Relaxed structures from a DFT study of an O vacancy near the interface of Al2O3 on 4H-SiC(0001)

They can include metastable forms and reference structures, such as a clean host or a free molecule. Learned potentials proposed many of the starting structures, and made any amorphous part.

A reaction's end (Al50C75H6O80Si75), relaxed in HSE06:
286
Lattice="11.0974 0 0 -0.4268 11.0892 0 0.2194 0.2714 24.2736" pbc="T T T"
C 8.168 0.779 0.127
C 10.322 3.057 0.205
C 7.311 3.732 0.208
C 4.277 4.421 0.176
C 6.477 6.641 0.23
C 0.429 8.186 0.211
C 5.579 9.61 0.186
C 0.048 0.067 0.295
C 5.169 1.5 0.315
C 1.284 5.21 0.346
C 3.423 7.497 0.268
C 8.672 8.893 0.254
C 2.581 10.459 0.269
C 2.211 2.316 0.367
C 9.453 5.96 0.418
Si 6.478 0.248 0.805
Si 8.602 2.503 0.784
Si 5.604 3.254 0.837
Si 4.732 6.174 0.764
Si 6.887 8.385 0.793
Si 0.455 1.82 0.875
Si 7.726 5.433 0.899
Si 1.697 6.991 0.854
Si 3.913 9.191 0.899
Si 0.868 9.878 0.883
Si 8.992 10.663 0.857
Si 3.485 1.053 0.98
Si 2.63 4.036 0.993
Si 10.7 4.718 1.031
Si 9.906 7.678 0.986
C 6.464 0.282 2.721
C 8.598 2.508 2.715
C 5.601 3.256 2.742
C 4.732 6.211 2.701
C 6.902 8.424 2.71
C 3.47 1.042 2.823
C 0.489 1.788 2.768
C 2.615 4.011 2.839
C 7.729 5.459 2.782
C 1.747 6.949 2.763
C 9.877 7.689 2.837
C 3.886 9.189 2.772
C 0.913 9.908 2.771
C 9.017 10.651 2.752
C 10.717 4.725 2.865
Si 1.753 0.543 3.407
Si 9.867 1.289 3.379
Si 6.89 2.014 3.353
Si 3.911 2.775 3.422
Si 0.907 3.497 3.446
Si 8.996 4.224 3.415
Si 6.015 4.983 3.377
Si 3.044 5.745 3.405
Si 0.058 6.461 3.446
Si 8.155 7.191 3.4
Si 5.182 7.934 3.35
Si 2.184 8.674 3.401
Si 10.298 9.424 3.405
Si 7.311 10.147 3.37
Si 4.34 10.895 3.405
C 1.759 0.544 5.294
C 9.871 1.292 5.276
C 6.883 2.019 5.261
C 3.903 2.767 5.304
C 0.912 3.5 5.321
C 9.009 4.242 5.297
C 6.021 4.987 5.274
C 3.045 5.732 5.297
C 0.057 6.462 5.321
C 8.156 7.204 5.292
C 5.177 7.939 5.261
C 2.19 8.675 5.294
C 10.302 9.425 5.287
C 7.309 10.151 5.268
C 4.326 10.895 5.29
Si 6.46 0.293 5.898
Si 3.47 1.038 5.909
Si 0.481 1.775 5.919
Si 8.584 2.52 5.897
Si 5.615 3.262 5.901
Si 2.622 4.002 5.921
Si 10.72 4.734 5.927
Si 7.73 5.479 5.908
Si 4.753 6.22 5.91
Si 1.764 6.954 5.929
Si 9.867 7.701 5.913
Si 6.875 8.435 5.91
Si 3.9 9.169 5.912
Si 0.911 9.906 5.914
Si 9.018 10.651 5.891
C 6.455 0.293 7.786
C 3.47 1.041 7.791
C 0.487 1.775 7.801
C 8.584 2.53 7.775
C 5.62 3.269 7.788
C 2.624 3.999 7.804
C 10.723 4.736 7.809
C 7.741 5.489 7.789
C 4.756 6.221 7.798
C 1.761 6.946 7.811
C 9.868 7.707 7.79
C 6.869 8.439 7.804
C 3.893 9.171 7.812
C 0.914 9.9 7.798
C 9.021 10.651 7.765
Si 8.172 0.799 8.372
Si 5.184 1.542 8.396
Si 2.198 2.275 8.427
Si 10.291 3.004 8.415
Si 7.324 3.779 8.43
Si 4.334 4.494 8.421
Si 1.337 5.219 8.439
Si 9.445 5.988 8.428
Si 6.465 6.708 8.443
Si 3.466 7.439 8.433
Si 0.478 8.175 8.437
Si 8.581 8.934 8.42
Si 2.61 10.411 8.432
Si 10.73 11.131 8.409
Si 5.593 9.663 8.462
C 8.18 0.809 10.227
C 5.187 1.56 10.271
C 2.208 2.279 10.337
C 10.282 2.995 10.297
C 7.335 3.805 10.344
C 4.337 4.486 10.316
C 1.337 5.194 10.339
C 9.463 6.008 10.299
C 6.47 6.708 10.329
C 3.449 7.421 10.322
C 0.483 8.162 10.333
C 8.569 8.948 10.299
C 2.596 10.426 10.336
C 10.732 11.122 10.289
C 5.565 9.668 10.41
Si 6.491 0.347 10.861
Si 3.5 1.064 10.918
Si 0.48 1.764 10.88
Si 8.567 2.514 10.876
Si 5.64 3.275 10.891
Si 2.637 3.999 10.934
Si 10.699 4.73 10.92
Si 4.767 6.217 10.924
Si 9.853 7.731 10.948
Si 3.815 9.135 10.942
Si 0.885 9.885 10.941
Si 9.004 10.672 10.864
Si 7.798 5.547 11.02
Si 1.742 6.902 10.95
Si 6.874 8.426 10.995
H 6.664 0.619 12.294
H 0.499 1.716 12.357
H 4.73 6.198 12.414
O 8.426 2.458 12.539
O 10.605 4.68 12.503
O 9.042 10.774 12.499
O 3.647 1.133 12.599
O 5.641 3.204 12.564
O 2.8 4.01 12.616
O 1.77 6.816 12.615
O 9.736 7.917 12.6
O 6.917 8.271 12.586
O 3.411 9.109 12.566
O 0.796 9.7 12.588
O 8.029 5.7 12.652
H 5.353 10.524 13.269
Al 3.836 10.682 13.424
Al 4.087 2.976 13.56
Al 9.376 4.183 13.649
Al 8.122 7.443 13.558
Al 1.927 8.416 13.645
Al 9.513 1.093 13.711
Al 10.125 9.486 13.655
Al 6.92 2.488 13.816
Al 2.515 5.41 13.934
O 10.287 2.656 14.122
O 10.389 11.148 14.418
O 7.887 1.046 14.554
O 5.215 2.065 14.642
O 7.77 3.847 14.598
O 8.694 8.924 14.608
O 3.938 4.441 14.711
O 2.801 7.081 14.722
O 2.679 10.161 14.697
O 0.453 8.856 14.788
O 1.938 1.629 14.894
Al 0.981 11.019 14.946
O 1.247 4.533 14.966
O 9.778 5.296 15.034
Al 0.658 2.788 15.062
O 7.617 6.859 15.234
O 5.081 10.696 15.634
Al 7.969 5.2 15.742
Al 7.154 0.193 15.885
Al 0.139 5.496 15.996
Al 4.835 1.308 16.222
Al 8.142 8.426 16.222
Al 3.752 9.721 16.26
Al 4.45 4.398 16.404
Al 2.806 7.192 16.485
O 10.883 2.417 16.638
O 0.941 6.925 16.605
Al 0.332 8.636 16.618
O 0.476 10.695 16.688
O 6.242 4.463 16.77
O 6.476 1.513 16.95
O 4.461 8.05 16.875
O 2.247 8.925 16.91
O 7.446 10.073 16.927
O 4.093 2.767 17.07
O 3.705 0.201 17.172
O 3.245 5.548 17.239
O 9.682 8.444 17.182
O 8.924 5.129 17.312
Al 0.129 0.994 17.617
O 0.371 4.713 17.647
Al 6.85 3.056 17.738
O 7.267 7.483 17.704
Al 10.041 3.613 17.791
Al 1.781 10.461 17.966
O 8.519 2.735 18.192
Al 5.609 7.813 18.217
Al 3.29 1.987 18.435
Al 1.927 5.121 18.42
Al 8.639 6.537 18.357
O 1.711 1.126 18.485
O 9.554 11.245 18.569
O 0.549 9.09 18.676
Al 7.151 10.346 18.71
O 5.541 9.529 18.871
Al 9.872 9.079 19.026
O 2.434 3.5 19.137
O 10.653 2.596 19.226
Al 9.118 1.51 19.449
O 6.14 3.503 19.388
O 9.822 7.255 19.443
O 2.666 10.01 19.402
O 4.599 1.188 19.493
O 5.357 6.489 19.527
O 7.363 0.835 19.593
O 8.16 9.281 19.646
O 8.124 5.546 19.75
O 1.713 6.41 19.675
Al 4.293 10.48 19.687
Al 1.772 8.4 19.858
Al 1.083 2.76 20.048
Al 6.471 5.152 19.959
Al 5.907 2.064 20.453
O 3.38 8.128 20.608
Al 9.431 6.283 20.925
O 10.191 9.713 20.96
O 1.523 1.34 21.085
Al 4.424 6.896 21.077
O 9.617 1.185 21.231
O 0.731 4.119 21.158
Al 1.514 5.771 21.408
Al 8.512 9.18 21.435
O 4.508 10.318 21.448
Al 11.145 0.269 21.512
O 1.36 9.055 21.54
O 4.432 2.548 21.627
O 3.434 5.463 21.606
O 11.031 6.816 21.729
O 8.291 7.387 21.732
O 7.203 2.348 21.797
O 6.462 5.156 21.791
O 5.735 7.877 21.863
O 9.269 4.669 21.99
Al 3.021 9.324 22.041
O 7.268 10.358 21.989
Al 3.002 1.433 22.13
Al 8.247 0.946 22.388
Al 7.67 3.958 22.514
Al -0.008 8.495 22.543
Al 5.748 9.593 22.496
Al 3.943 4.054 22.619
Al 6.888 6.784 22.58
Al 10.867 4.16 22.695
O 2.755 10.95 23.047
O 3.536 8.045 23.13
O 9.362 9.123 23.134
O 0.368 0.303 23.16
O 2.616 2.801 23.191
O 1.235 5.229 23.206
H 5.365 1.767 23.496
H 9.724 6.271 23.604

A reaction's end (Al50C75H4O80Si75), relaxed in HSE06:
284
Lattice="11.0974 0 0 -0.4268 11.0892 0 0.2194 0.2714 24.2736" pbc="T T T"
C 8.166 0.786 0.127
C 10.315 3.072 0.226
C 7.302 3.735 0.218
C 4.271 4.427 0.184
C 6.474 6.645 0.229
C 0.426 8.198 0.211
C 5.575 9.617 0.186
C 0.046 0.08 0.291
C 5.163 1.506 0.323
C 3.418 7.506 0.28
C 8.669 8.903 0.253
C 2.577 10.469 0.277
C 2.205 2.327 0.375
C 1.28 5.226 0.372
C 9.449 5.968 0.432
Si 6.473 0.254 0.812
Si 8.595 2.51 0.798
Si 4.728 6.181 0.774
Si 6.884 8.39 0.797
Si 0.448 1.83 0.887
Si 5.596 3.259 0.852
Si 7.72 5.438 0.91
Si 1.692 7.005 0.873
Si 3.909 9.199 0.909
Si 0.863 9.889 0.89
Si 8.99 10.67 0.861
Si 3.479 1.061 0.991
Si 2.624 4.044 1.008
Si 9.903 7.69 0.992
Si 10.695 4.73 1.061
C 6.458 0.284 2.729
C 8.589 2.509 2.729
C 4.725 6.213 2.71
C 6.896 8.427 2.716
C 3.462 1.046 2.834
C 0.48 1.791 2.782
C 5.592 3.257 2.756
C 7.722 5.458 2.794
C 1.739 6.956 2.778
C 9.871 7.695 2.846
C 3.88 9.194 2.781
C 0.903 9.914 2.78
C 9.012 10.656 2.758
C 2.607 4.013 2.853
C 10.707 4.729 2.89
Si 1.745 0.546 3.424
Si 9.858 1.29 3.399
Si 6.882 2.015 3.371
Si 3.903 2.777 3.44
Si 8.985 4.221 3.438
Si 6.007 4.984 3.393
Si 3.036 5.748 3.42
Si 8.149 7.192 3.411
Si 5.175 7.936 3.362
Si 2.176 8.68 3.415
Si 10.288 9.43 3.423
Si 7.306 10.15 3.382
Si 4.334 10.899 3.419
Si 0.9 3.498 3.466
Si 0.049 6.467 3.465
C 1.75 0.543 5.311
C 9.86 1.288 5.299
C 6.873 2.015 5.278
C 3.894 2.765 5.321
C 0.903 3.496 5.339
C 8.997 4.23 5.323
C 6.011 4.983 5.29
C 3.035 5.729 5.311
C 0.047 6.459 5.338
C 8.149 7.197 5.3
C 5.168 7.936 5.271
C 2.178 8.675 5.306
C 10.288 9.428 5.31
C 7.3 10.149 5.281
C 4.318 10.894 5.304
Si 6.451 0.291 5.921
Si 3.462 1.035 5.932
Si 0.471 1.77 5.942
Si 8.569 2.506 5.935
Si 5.605 3.255 5.925
Si 2.613 3.998 5.941
Si 10.71 4.729 5.948
Si 7.72 5.473 5.926
Si 4.743 6.217 5.926
Si 1.754 6.952 5.946
Si 9.856 7.698 5.931
Si 6.869 8.429 5.92
Si 3.89 9.166 5.924
Si 0.9 9.906 5.935
Si 9 10.653 5.926
C 6.439 0.283 7.804
C 3.461 1.034 7.815
C 0.475 1.767 7.825
C 8.563 2.505 7.824
C 5.609 3.256 7.811
C 2.612 3.991 7.825
C 10.711 4.725 7.828
C 7.73 5.478 7.806
C 4.745 6.213 7.813
C 1.752 6.939 7.826
C 9.858 7.699 7.807
C 6.865 8.427 7.805
C 3.882 9.164 7.816
C 0.902 9.896 7.818
C 8.995 10.653 7.812
Si 5.178 1.523 8.441
Si 10.274 2.991 8.44
Si 4.325 4.483 8.44
Si 9.434 5.979 8.444
Si 3.458 7.437 8.448
Si 8.569 8.924 8.44
Si 10.713 11.123 8.436
Si 8.12 0.777 8.466
Si 2.188 2.264 8.452
Si 7.309 3.769 8.457
Si 1.325 5.213 8.458
Si 6.455 6.701 8.455
Si 0.468 8.168 8.451
Si 5.59 9.653 8.466
Si 2.605 10.403 8.453
C 5.17 1.54 10.309
C 10.26 2.978 10.319
C 4.327 4.475 10.334
C 9.453 5.996 10.316
C 6.461 6.691 10.341
C 3.442 7.42 10.34
C 0.476 8.154 10.345
C 8.562 8.931 10.318
C 10.716 11.108 10.317
C 8.089 0.77 10.368
C 2.19 2.268 10.366
C 7.319 3.794 10.369
C 1.325 5.192 10.361
C 5.569 9.625 10.358
C 2.603 10.414 10.359
Si 0.461 1.752 10.899
Si 8.541 2.495 10.902
Si 5.624 3.252 10.911
Si 2.625 3.993 10.945
Si 10.686 4.718 10.934
Si 4.756 6.207 10.937
Si 3.865 9.136 10.936
Si 0.896 9.876 10.946
Si 8.98 10.655 10.906
Si 3.492 1.059 10.954
Si 7.785 5.536 11.034
Si 1.743 6.906 10.961
Si 9.849 7.72 10.958
Si 6.86 8.412 10.991
Si 6.344 0.252 11.137
H 0.478 1.705 12.376
H 4.722 6.186 12.428
O 10.602 4.671 12.52
O 9.075 10.742 12.541
O 3.665 1.148 12.642
O 8.44 2.493 12.571
O 5.636 3.192 12.591
O 2.794 4.012 12.628
O 1.826 6.859 12.626
O 9.741 7.907 12.612
O 6.903 8.29 12.593
O 3.711 9.191 12.594
O 0.872 9.685 12.592
O 8.011 5.71 12.664
Al 4.215 10.771 13.406
Al 8.117 7.447 13.547
Al 4.045 2.922 13.552
Al 9.562 1.068 13.729
Al 9.386 4.138 13.657
Al 2.006 8.48 13.654
Al 10.16 9.458 13.675
Al 6.937 2.486 13.794
Al 2.555 5.423 13.922
O 10.322 2.636 14.148
O 10.465 11.14 14.41
O 7.914 1.043 14.533
O 5.187 2.002 14.634
O 7.777 3.828 14.618
O 8.696 8.933 14.607
O 2.721 10.136 14.569
O 3.945 4.406 14.727
O 2.872 7.085 14.717
O 0.477 8.804 14.772
O 2.025 1.66 14.875
Al 1.082 11.033 14.86
O 1.279 4.545 14.959
O 9.796 5.26 15.049
Al 0.713 2.795 15.057
O 5.158 10.471 15.056
O 7.645 6.848 15.236
Al 8.007 5.189 15.735
Al 6.673 11.197 15.74
Al 0.167 5.497 15.981
Al 3.83 9.626 16.026
Al 4.746 1.408 16.229
Al 8.158 8.41 16.213
Al 4.448 4.408 16.417
Al 2.844 7.177 16.474
O 10.972 2.401 16.643
O 0.981 6.909 16.618
Al 0.379 8.636 16.601
O 0.592 10.683 16.617
O 6.228 4.387 16.772
O 4.538 8.023 16.805
O 2.32 8.899 16.828
O 6.409 1.394 16.872
O 7.357 10.039 16.872
O 3.495 11.129 16.987
O 4.049 2.787 17.133
O 9.708 8.479 17.151
O 8.913 5.096 17.324
O 3.258 5.551 17.264
Al 0.251 0.952 17.564
O 0.364 4.715 17.636
Al 6.855 2.957 17.695
O 7.296 7.468 17.708
Al 10.055 3.582 17.757
Al 1.945 10.452 17.835
O 8.54 2.647 18.085
Al 5.631 7.795 18.193
O 1.867 1.1 18.371
Al 1.892 5.179 18.419
Al 8.647 6.507 18.364
O 9.67 11.239 18.54
Al 3.287 2.124 18.581
O 0.589 9.071 18.617
Al 7.128 10.328 18.666
O 5.553 9.492 18.883
Al 9.907 9.091 18.977
O 10.641 2.628 19.239
O 2.382 3.562 19.209
O 2.714 9.992 19.328
Al 9.156 1.47 19.396
O 6.168 3.47 19.363
O 9.822 7.261 19.428
O 7.38 0.825 19.534
O 4.609 1.192 19.477
O 5.362 6.473 19.511
O 8.196 9.325 19.604
O 1.7 6.44 19.687
Al 4.316 10.47 19.678
O 8.135 5.532 19.762
Al 1.786 8.432 19.835
Al 6.479 5.13 19.943
Al 1.015 2.849 20.126
Al 5.918 2.062 20.458
O 3.377 8.133 20.618
Al 9.429 6.304 20.927
O 10.207 9.709 20.96
O 1.517 1.374 21.052
Al 4.427 6.894 21.059
O 9.615 1.165 21.202
O 0.679 4.188 21.201
Al 1.506 5.819 21.433
Al 8.515 9.197 21.407
O 4.508 10.327 21.442
Al 11.151 0.271 21.5
O 1.368 9.099 21.52
O 4.416 2.557 21.61
O 3.424 5.474 21.609
O 11.023 6.85 21.737
O 8.275 7.41 21.71
O 7.204 2.344 21.791
O 6.45 5.154 21.78
O 5.724 7.879 21.86
O 9.245 4.704 22.017
O 7.262 10.365 21.967
Al 2.984 1.442 22.139
Al 3.025 9.329 22.052
Al 8.256 0.946 22.384
Al 7.656 3.963 22.524
Al -0.009 8.534 22.532
Al 5.749 9.598 22.495
Al 3.937 4.066 22.627
Al 6.884 6.79 22.574
Al 10.836 4.224 22.745
O 3.524 8.053 23.143
O 9.355 9.146 23.128
O 2.757 10.961 23.05
O 0.38 0.339 23.151
O 2.609 2.814 23.194
O 1.226 5.266 23.232
H 5.357 1.773 23.503
H 9.719 6.287 23.618
